Relaxed point defects in ZnAsCa2GaO3 (P4/nmm)

Each is one defect in a periodic cell, named by the atoms that it adds and removes. Nearby atoms may have rearranged, and its site needn't be the most stable one. Unless it was free, the lattice is the bulk crystal's, which may come from another functional.

Ga in place of one O atom (As16Ca32Ga17O47Zn16, charge -2, atomic moments summing to 0.4 μB), loosely relaxed in r2SCAN:
128
Lattice="7.6965 7.6965 0 -7.6965 7.6965 0 0 0 15.4923" pbc="T T T"
As -6.74 8.641 1.543
As -2.86 4.836 1.559
As 0.968 4.805 1.564
As 4.78 4.84 1.561
As -2.852 8.637 1.565
As 0.973 8.646 1.598
As 4.774 8.637 1.563
As 0.966 12.532 1.566
Ca -1.081 2.91 3.141
Ca -4.785 6.821 3.107
Ca 6.698 6.801 3.088
Ca -4.712 10.588 3.144
Ca -0.937 10.613 3.078
Ca 2.868 10.623 3.091
Ca -0.83 6.62 3.227
Ca 2.784 6.633 3.23
O 0.95 2.811 3.964
O -4.857 4.92 4.44
O -0.934 12.603 4.42
O -6.748 6.824 4.486
O 0.981 6.852 4.547
O 6.54 8.649 4.459
O -4.636 8.655 4.53
O -0.933 8.688 4.453
O 2.882 8.7 4.467
O -2.757 10.62 4.51
O 4.679 10.648 4.546
O -2.772 6.695 4.609
O 0.964 10.632 4.595
O 4.686 6.686 4.71
Ga 0.952 12.579 4.805
Ga 0.918 1.072 4.864
O 2.884 4.64 4.925
O -0.964 4.678 4.916
Ga -2.951 4.837 4.934
Ga -2.783 8.635 4.87
Ga 4.721 8.649 4.915
Ga 0.971 8.689 4.853
Ga -2.832 12.498 4.943
Ga 0.952 4.074 5.524
Ca 2.708 6.719 6.425
Ca -0.787 6.76 6.434
Ca -4.891 6.657 6.465
Ca -0.853 10.548 6.483
Ca 2.774 10.581 6.483
Ca -0.915 14.3 6.462
Ca -1.63 2.97 6.61
Ca -4.176 10.566 6.562
O -2.636 8.795 6.749
O 0.931 12.653 6.706
O -3.309 4.746 6.782
O 0.961 8.749 6.761
O 4.594 8.853 6.791
O -2.457 12.353 6.78
O 0.952 5.408 6.928
Ga 0.922 1.882 7.049
O 3.34 6.648 8.632
O -1.327 6.733 8.668
O 2.594 10.647 8.729
O -1.352 3.333 8.771
O -4.976 6.64 8.777
O -0.82 10.495 8.769
O -4.245 10.73 8.765
O -0.927 14.374 8.774
Ca 0.855 4.482 8.89
Ca -3.012 4.969 8.993
Ca 4.84 8.444 9
Ca -2.735 8.694 9.001
Ca 0.961 8.803 9.024
Ca -2.75 12.536 8.992
Ca 0.983 12.482 8.99
Ca -6.719 8.387 9.407
Ga 2.915 6.643 10.443
Ga -0.97 6.668 10.495
Ga -4.698 10.583 10.549
Ga -1.069 2.933 10.555
O 0.988 6.673 10.612
Ga -0.925 10.542 10.648
Ga 2.868 10.563 10.575
O 0.971 2.846 10.738
Ga -4.804 6.695 10.665
Ga -0.972 14.375 10.676
O 2.902 8.588 10.783
O 6.696 8.694 10.828
O -0.939 8.57 10.899
O -4.806 8.66 10.907
O -0.905 12.461 10.911
O 2.82 12.483 10.944
O 2.926 4.777 10.977
O -2.922 6.687 10.968
O 4.845 6.692 10.999
O 4.73 10.578 11.016
O -0.96 4.821 11.072
O -2.797 10.527 11.085
O 0.969 10.495 11.058
O 0.938 14.45 11.091
Ca 0.991 4.777 12.289
Ca 0.988 8.557 12.313
Ca 4.778 8.635 12.341
Ca 0.957 1.023 12.445
Ca -2.91 4.795 12.403
Ca -2.86 8.602 12.379
Ca -2.87 12.476 12.401
Ca 0.964 12.459 12.414
As -4.807 6.724 13.847
As -0.928 6.728 13.836
As 2.864 6.727 13.821
As 6.725 6.725 13.84
As -0.961 2.872 13.853
As -4.812 10.565 13.86
As -0.952 10.56 13.893
As 2.883 10.558 13.88
Zn -0.941 4.812 15.443
Zn 2.868 4.812 15.442
Zn -6.738 6.748 15.431
Zn -2.87 6.741 15.427
Zn 4.794 6.74 15.42
Zn 0.961 2.882 15.486
Zn 0.97 6.72 15.477
Zn -0.928 8.627 15.488
Zn 2.864 8.635 15.48
Zn -4.8 8.651 15.488
Zn 6.72 8.654 15.481
Zn -2.885 10.574 15.479
Zn 0.966 10.571 15.487
Zn 4.809 10.576 15.474
Zn -0.96 12.506 15.489
Zn 2.885 12.505 15.485

Ga in place of one As atom (As15Ca32Ga17O48Zn16, charge -2), relaxed in r2SCAN:
128
Lattice="7.6965 7.6965 0 -7.6965 7.6965 0 0 0 15.4923" pbc="T T T"
Zn 0.961 10.572 0.001
Zn -6.737 6.824 0.124
Zn -0.87 0.964 0.18
Zn 0.959 2.801 0.212
Zn -4.909 8.659 0.185
As -2.899 4.797 1.57
As 0.957 4.896 1.618
As 0.959 8.648 1.598
As -2.835 8.682 1.599
As 4.751 8.682 1.597
As -2.884 12.487 1.571
As 0.957 12.464 1.602
Ga -6.738 8.634 1.817
Ca -0.975 2.896 3.127
Ca 2.879 2.892 3.125
Ca -4.824 6.724 3.136
Ca -0.984 6.73 3.128
Ca 2.883 6.731 3.136
Ca 6.71 6.737 3.115
Ca -0.962 10.587 3.134
Ca 2.869 10.583 3.126
O 0.91 2.944 4.513
O -2.939 6.731 4.503
O 4.755 6.73 4.502
O 0.91 10.572 4.506
O 2.911 4.746 4.639
O -0.97 4.891 4.634
O -0.943 8.579 4.61
O 6.692 8.605 4.643
O 2.885 8.723 4.603
O 2.888 12.429 4.608
O -0.949 12.577 4.597
O -2.818 2.896 4.731
O 1.057 6.734 4.729
Ga -6.733 8.652 4.736
O -4.752 8.747 4.655
O -2.765 10.59 4.736
O -6.64 6.697 4.8
Ga -2.861 8.661 4.947
Ga 0.966 8.654 4.949
Ga 4.794 8.66 4.943
Ga -2.898 4.815 4.962
Ga 0.963 4.824 4.953
Ga -2.867 12.509 4.959
Ga 0.963 12.49 4.963
Ca -0.805 2.841 6.443
Ca 2.717 2.849 6.446
Ca -1.097 6.716 6.483
Ca 3.032 6.716 6.482
Ca -4.716 6.797 6.461
Ca 6.66 6.785 6.455
Ca -0.841 10.568 6.488
Ca 2.769 10.572 6.484
O 0.956 1.166 6.692
O 0.961 4.585 6.814
O -2.914 5.063 6.818
O 4.845 5.067 6.815
O -2.846 8.421 6.81
O 4.777 8.43 6.804
O 0.967 8.888 6.805
O 0.952 12.223 6.822
O -1.151 2.846 8.681
O -0.704 6.734 8.682
O 2.658 6.731 8.687
O -5.079 6.786 8.678
O -4.616 10.554 8.68
O -1.225 10.556 8.681
O 3.148 10.555 8.68
O -0.718 14.49 8.682
Ca -6.742 8.583 8.943
Ca -2.879 4.666 9.007
Ca 0.963 4.933 9.011
Ca 0.972 8.52 8.998
Ca -2.901 8.773 9.009
Ca 4.821 8.764 9.005
Ca -2.89 12.372 9.004
Ca 0.954 12.663 9.008
Ga -4.826 6.748 10.538
Ga -0.964 6.733 10.537
Ga 2.89 6.734 10.547
Ga 6.744 6.749 10.547
Ga -0.964 10.572 10.533
Ga 2.885 10.573 10.532
Ga -0.959 2.879 10.553
Ga -4.813 10.575 10.552
O -2.894 6.685 10.716
O 4.817 6.696 10.748
O 0.959 10.521 10.738
O 0.964 2.858 10.781
O -0.922 12.501 10.832
O 2.84 12.5 10.831
O -0.938 4.807 10.859
O 2.865 4.808 10.858
O -1.002 8.647 10.884
O -4.778 8.659 10.902
O 2.92 8.651 10.885
O 6.705 8.663 10.905
O -2.887 2.91 10.968
O 0.963 6.749 10.979
O -6.737 6.758 10.991
O -2.886 10.605 10.971
Ca -2.894 4.814 12.336
Ca 4.815 4.815 12.339
Ca 0.959 8.656 12.332
Ca 0.959 12.526 12.35
Ca 0.961 0.965 12.383
Ca 0.962 4.8 12.354
Ca -2.906 8.67 12.369
Ca 4.827 8.671 12.369
As -0.923 2.892 13.892
As 2.843 2.884 13.892
As -4.804 6.739 13.862
As -0.985 6.74 13.857
As 2.9 6.742 13.858
As 6.727 6.734 13.866
As -0.939 10.578 13.855
As 2.861 10.58 13.852
Zn -2.873 2.873 15.423
Zn 0.961 6.746 15.441
Zn -2.905 10.564 15.421
Zn -0.947 4.805 15.483
Zn 2.862 4.8 15.479
Zn -2.913 6.761 15.472
Zn 4.828 6.756 15.468
Zn -0.955 8.66 15.488
Zn 2.873 8.66 15.487
Zn -0.944 12.521 15.462
Zn 2.858 12.526 15.455

Ga in place of one As atom (As15Ca32Ga17O48Zn16, charge -1, atomic moments summing to 0.6 μB), loosely relaxed in r2SCAN:
128
Lattice="7.6965 7.6965 0 -7.6965 7.6965 0 0 0 15.4923" pbc="T T T"
Zn -2.901 6.753 0.002
Zn 4.818 6.752 0.002
Zn 0.961 2.791 0.053
Zn -0.891 0.965 0.177
Zn -4.886 8.658 0.178
As -2.893 4.794 1.589
As 0.962 4.823 1.588
As 0.96 8.639 1.591
As -2.828 8.677 1.611
As 4.745 8.678 1.611
As -2.89 12.488 1.588
As 0.957 12.542 1.585
Ga -6.736 8.629 1.787
Ca -0.992 2.879 3.15
Ca -0.977 6.722 3.144
Ca 2.889 6.719 3.145
Ca 6.7 6.749 3.142
Ca -0.963 10.593 3.144
Ca 2.88 10.592 3.142
Ca -4.8 6.745 3.159
Ca -4.787 10.571 3.152
O 0.921 2.926 4.505
O -2.917 6.732 4.518
O 4.757 6.729 4.513
O 0.922 10.581 4.497
O 2.907 4.749 4.63
O -0.97 4.862 4.622
O -0.942 8.597 4.6
O 6.692 8.614 4.647
O 2.881 8.708 4.595
O 2.89 12.455 4.602
O -0.952 12.571 4.596
O -2.843 2.892 4.723
O 1.033 6.726 4.691
O -4.755 8.726 4.662
O -2.784 10.588 4.716
O -6.655 6.71 4.774
Ga -6.736 8.655 4.784
Ga 0.961 4.814 4.945
Ga 0.965 8.653 4.939
Ga -2.896 4.812 4.963
Ga -2.856 8.662 4.955
Ga 4.787 8.658 4.951
Ga -2.871 12.506 4.962
Ga 0.963 12.501 4.958
Ca -0.82 2.852 6.456
Ca 2.73 2.859 6.46
Ca -1.084 6.715 6.487
Ca 3.016 6.714 6.484
Ca -4.708 6.786 6.469
Ca 6.646 6.773 6.466
Ca -0.839 10.57 6.49
Ca 2.769 10.573 6.486
O 0.953 1.17 6.71
O 0.96 4.595 6.806
O -2.905 5.05 6.817
O 4.836 5.05 6.814
O -2.836 8.434 6.814
O 4.769 8.436 6.809
O 0.966 8.874 6.796
O 0.956 12.238 6.813
O -1.151 2.857 8.684
O -0.714 6.731 8.687
O 2.66 6.727 8.689
O -5.062 6.774 8.68
O -4.619 10.562 8.683
O -1.196 10.569 8.688
O 3.123 10.566 8.686
O -0.726 14.472 8.683
Ca -2.882 4.676 9.008
Ca 0.962 4.929 9.007
Ca 0.969 8.527 8.998
Ca -6.742 8.577 8.953
Ca -2.888 8.779 9.011
Ca 4.811 8.77 9.008
Ca -2.89 12.379 9.006
Ca 0.957 12.653 9.003
Ga -4.82 6.748 10.537
Ga -0.961 6.734 10.541
Ga 2.887 6.733 10.546
Ga 6.74 6.747 10.544
Ga -0.958 10.58 10.541
Ga 2.881 10.58 10.539
Ga -0.96 2.881 10.551
Ga 2.882 2.881 10.55
O -2.89 6.698 10.747
O 0.961 2.86 10.797
O 4.813 6.701 10.764
O 0.961 10.54 10.776
O -0.942 4.807 10.87
O 2.866 4.807 10.872
O -4.782 8.66 10.894
O -0.991 8.651 10.885
O 2.912 8.653 10.884
O 6.706 8.662 10.896
O -0.93 12.506 10.854
O 2.851 12.507 10.851
O -2.891 2.908 10.966
O 0.963 6.747 10.983
O -6.737 6.757 10.986
O -2.884 10.602 10.965
Ca -2.895 4.816 12.328
Ca 0.961 4.801 12.349
Ca 4.815 4.814 12.329
Ca -2.898 8.663 12.349
Ca 0.96 8.656 12.336
Ca 0.96 12.524 12.344
Ca 0.961 0.965 12.358
Ca 4.819 8.667 12.35
As -0.948 2.878 13.881
As 2.868 2.879 13.878
As -4.79 6.747 13.868
As -0.99 6.739 13.862
As 2.908 6.737 13.861
As 6.712 6.747 13.872
As -0.943 10.579 13.861
As 2.864 10.582 13.863
Zn 0.961 6.733 15.425
Zn -2.897 10.564 15.443
Zn 4.815 10.567 15.444
Zn -4.82 4.826 15.471
Zn -0.961 4.802 15.479
Zn 2.879 4.801 15.475
Zn -6.737 6.829 15.483
Zn -0.958 8.659 15.485
Zn 2.877 8.658 15.485
Zn 0.96 10.585 15.48
Zn -0.96 12.52 15.472

Ga in place of one Ca atom (As16Ca31Ga17O48Zn16, charge -1), loosely relaxed in r2SCAN:
128
Lattice="7.6965 7.6965 0 -7.6965 7.6965 0 0 0 15.4923" pbc="T T T"
Zn -4.784 4.818 0.003
Zn 2.912 4.803 0.002
Zn -2.892 6.717 0.002
Zn -4.815 8.658 -0.001
Zn 2.89 8.659 0.015
Zn -2.892 10.6 0.002
Zn 0.968 10.589 -0.001
Zn -0.965 4.811 0.055
Zn -0.965 12.506 0.055
As 0.957 0.962 1.622
As 0.992 4.808 1.621
As -2.876 8.657 1.616
As 0.948 8.659 1.61
As 4.835 8.658 1.601
As 0.993 12.508 1.623
As -2.889 4.803 1.655
As 4.807 4.817 1.655
Ca -0.938 2.873 3.143
Ca -0.959 6.732 3.143
Ca 2.885 6.734 3.136
Ca -0.958 10.585 3.143
Ca 2.885 10.582 3.136
Ca -0.939 14.443 3.142
Ca -4.802 6.736 3.151
Ca -4.803 10.58 3.151
O -0.948 4.8 4.488
O -4.8 8.658 4.517
O 2.877 8.658 4.488
O -0.948 12.516 4.489
O 0.98 2.882 4.629
O -6.716 6.737 4.627
O -2.88 6.726 4.623
O 0.962 6.734 4.601
O 4.818 6.747 4.573
O -2.88 10.589 4.621
O 0.962 10.581 4.603
O 4.818 10.568 4.571
O -0.945 0.961 4.731
O 2.891 4.821 4.716
O -0.963 8.658 4.686
O 2.892 12.495 4.716
Ga -2.872 4.792 4.919
Ga 0.965 4.812 4.944
Ga 4.824 4.826 4.919
Ga -2.878 8.658 4.939
Ga 0.957 8.658 4.932
Ga 4.811 8.658 4.916
Ga 0.965 12.503 4.943
Ga -6.716 8.657 4.978
Ca -0.962 2.997 6.482
Ca -0.967 6.596 6.49
Ca -4.784 6.839 6.482
Ca 2.882 6.877 6.471
Ca 2.888 10.437 6.471
Ca -4.78 10.474 6.482
Ca -0.972 10.718 6.49
Ca -0.958 14.315 6.482
O -2.626 4.763 6.771
O 0.717 4.83 6.798
O -6.493 8.661 6.84
O -3.095 8.657 6.798
O 1.18 8.66 6.788
O 4.547 8.656 6.762
O 0.717 12.483 6.798
O -2.625 12.556 6.77
O 2.985 3.364 8.604
O -4.709 6.257 8.606
O -1.128 2.646 8.676
O 2.904 6.66 8.716
O -0.924 6.959 8.694
O 6.566 6.973 8.676
O -0.921 10.36 8.695
O 2.899 10.657 8.716
Ca -2.979 4.686 8.978
Ca 1.133 4.906 8.992
Ca 4.719 4.929 8.979
Ca -2.713 8.662 9
Ca 0.88 8.658 9.011
Ca 4.803 8.66 8.977
Ca 1.133 12.42 8.992
Ca 0.764 0.962 9.06
O -4.829 8.66 10.236
Ga -4.809 6.743 10.405
Ga -4.809 10.577 10.405
Ga -0.975 2.893 10.522
Ga 6.722 6.73 10.522
O 0.957 3.038 10.63
Ga -0.984 6.735 10.552
Ga 2.886 6.75 10.605
Ga -0.984 10.585 10.553
Ga 2.886 10.57 10.605
O 0.958 14.282 10.632
O -1.076 4.817 10.792
O -1.075 12.503 10.794
O 0.942 6.675 10.892
O -2.92 6.819 10.901
O 4.811 6.819 10.926
O 2.803 8.66 10.893
O -2.921 10.5 10.901
O 4.811 10.5 10.927
O 0.942 10.643 10.89
O -0.853 0.963 11.018
O -4.758 4.786 10.979
O 2.938 4.837 10.979
O -0.933 8.66 10.997
Ca -2.9 4.826 12.348
Ca 0.975 4.76 12.3
Ca 4.796 4.797 12.348
Ca 0.976 12.558 12.3
Ga 0.743 0.961 12.447
Ca -2.917 8.66 12.358
Ca 0.938 8.66 12.371
Ca 4.831 8.66 12.384
As -0.951 2.911 13.894
As -4.804 6.739 13.896
As -0.963 6.715 13.901
As 2.888 6.74 13.894
As -4.805 10.578 13.896
As -0.963 10.603 13.901
As 2.888 10.58 13.895
As -0.952 14.408 13.894
Zn -0.946 0.962 15.483
Zn -2.879 2.899 15.49
Zn 0.976 2.884 15.478
Zn -6.72 6.736 15.478
Zn 0.967 6.729 15.491
Zn 4.817 6.722 15.49
Zn -0.97 8.659 15.485

Ga in place of one Zn atom (As16Ca32Ga17O48Zn15, charge +1), loosely relaxed in r2SCAN:
128
Lattice="7.6965 7.6965 0 -7.6965 7.6965 0 0 0 15.4923" pbc="T T T"
Zn 2.886 4.818 0.066
Zn 2.886 12.5 0.063
As -2.856 4.806 1.616
As 0.932 4.816 1.617
As -6.702 8.659 1.571
As -2.918 8.658 1.569
As 0.961 8.658 1.592
As 4.811 8.658 1.593
As -2.855 12.513 1.618
As 0.933 12.502 1.617
Ca -0.966 2.895 3.149
Ca -0.958 6.725 3.149
Ca 2.886 6.741 3.141
Ca -0.958 10.592 3.149
Ca 2.886 10.575 3.141
Ca -0.967 14.421 3.149
Ca 2.886 2.895 3.159
Ca -4.81 6.726 3.159
O -0.959 0.961 4.465
O 2.886 4.813 4.48
O -0.965 8.658 4.465
O 2.886 12.502 4.479
O -2.885 2.885 4.589
O 0.963 2.884 4.587
O -6.734 6.735 4.587
O -2.887 6.735 4.587
O 0.961 6.734 4.589
O 4.812 6.734 4.589
O -2.887 10.58 4.587
O 0.961 10.582 4.589
O -0.963 4.81 4.71
O -4.81 8.658 4.71
O 2.886 8.658 4.686
O -0.962 12.506 4.71
Ga 0.96 0.961 4.944
Ga -2.888 4.809 4.936
Ga 0.963 4.81 4.936
Ga 4.809 4.81 4.936
Ga -2.885 8.658 4.943
Ga 0.96 8.658 4.928
Ga 4.812 8.658 4.928
Ga 0.963 12.505 4.936
Ca -0.97 2.747 6.476
Ca 2.887 3.028 6.477
Ca -4.81 6.587 6.477
Ca 2.887 6.599 6.477
Ca -0.952 6.868 6.477
Ca 6.726 6.868 6.476
Ca -0.952 10.443 6.476
Ca 2.887 10.712 6.478
O 0.701 0.961 6.792
O -3.133 4.807 6.789
O 1.209 4.81 6.788
O 4.563 4.81 6.789
O -2.626 8.657 6.792
O 0.728 8.657 6.784
O 5.044 8.657 6.784
O 1.209 12.503 6.788
O -0.965 3.134 8.674
O -0.958 6.492 8.675
O -4.81 6.988 8.67
O 2.886 6.976 8.679
O -4.81 10.332 8.67
O 2.886 10.347 8.681
O -0.958 10.829 8.675
O -0.964 14.188 8.674
Ca -2.747 4.814 8.987
Ca 0.822 4.813 8.987
Ca -6.604 8.662 8.983
Ca -3.016 8.662 8.984
Ca 1.102 8.662 8.99
Ca 4.668 8.662 8.991
Ca -2.746 12.51 8.987
Ca 0.822 12.51 8.987
Ga -0.965 2.889 10.527
Ga -4.81 6.743 10.521
Ga -0.958 6.734 10.527
Ga 2.886 6.731 10.534
Ga 6.732 6.734 10.527
Ga -4.81 10.576 10.52
Ga -0.958 10.585 10.528
Ga 2.886 10.589 10.535
O -4.81 4.822 10.787
O 2.886 4.801 10.785
O -0.957 8.66 10.768
O 6.729 8.66 10.767
O -2.887 2.89 10.871
O 0.962 2.884 10.867
O -6.734 6.738 10.867
O -2.886 6.738 10.867
O 0.964 6.733 10.872
O 4.809 6.733 10.871
O -2.886 10.581 10.866
O 0.964 10.587 10.873
O -0.962 4.812 10.984
O -4.81 8.66 11
O 2.887 8.66 10.99
O -0.962 12.508 10.984
Ca 0.943 0.963 12.305
Ca -2.882 4.812 12.318
Ca 0.958 4.81 12.318
Ca -2.867 8.66 12.305
Ca 0.968 8.659 12.327
Ca 4.806 8.659 12.326
Ca -2.882 12.506 12.318
Ca 0.958 12.509 12.318
As -0.965 2.876 13.861
As 2.886 2.898 13.909
As -4.81 6.726 13.906
As -0.96 6.746 13.86
As 2.886 6.699 13.878
As 6.73 6.745 13.86
As -0.96 10.572 13.86
As 2.886 10.62 13.877
Zn -2.884 2.887 15.478
Zn 0.913 2.935 15.483
Zn -0.961 4.81 15.464
Zn -2.837 6.686 15.482
Zn 0.96 6.734 15.477
Zn 4.812 6.733 15.478
Ga -4.811 8.656 15.455
Zn -0.958 8.659 15.484
Zn 2.886 8.659 15.465
Zn 6.73 8.659 15.485
Zn -2.837 10.632 15.482
Zn 0.96 10.583 15.478
Zn -0.963 12.506 15.464
Zn 0.913 14.382 15.482
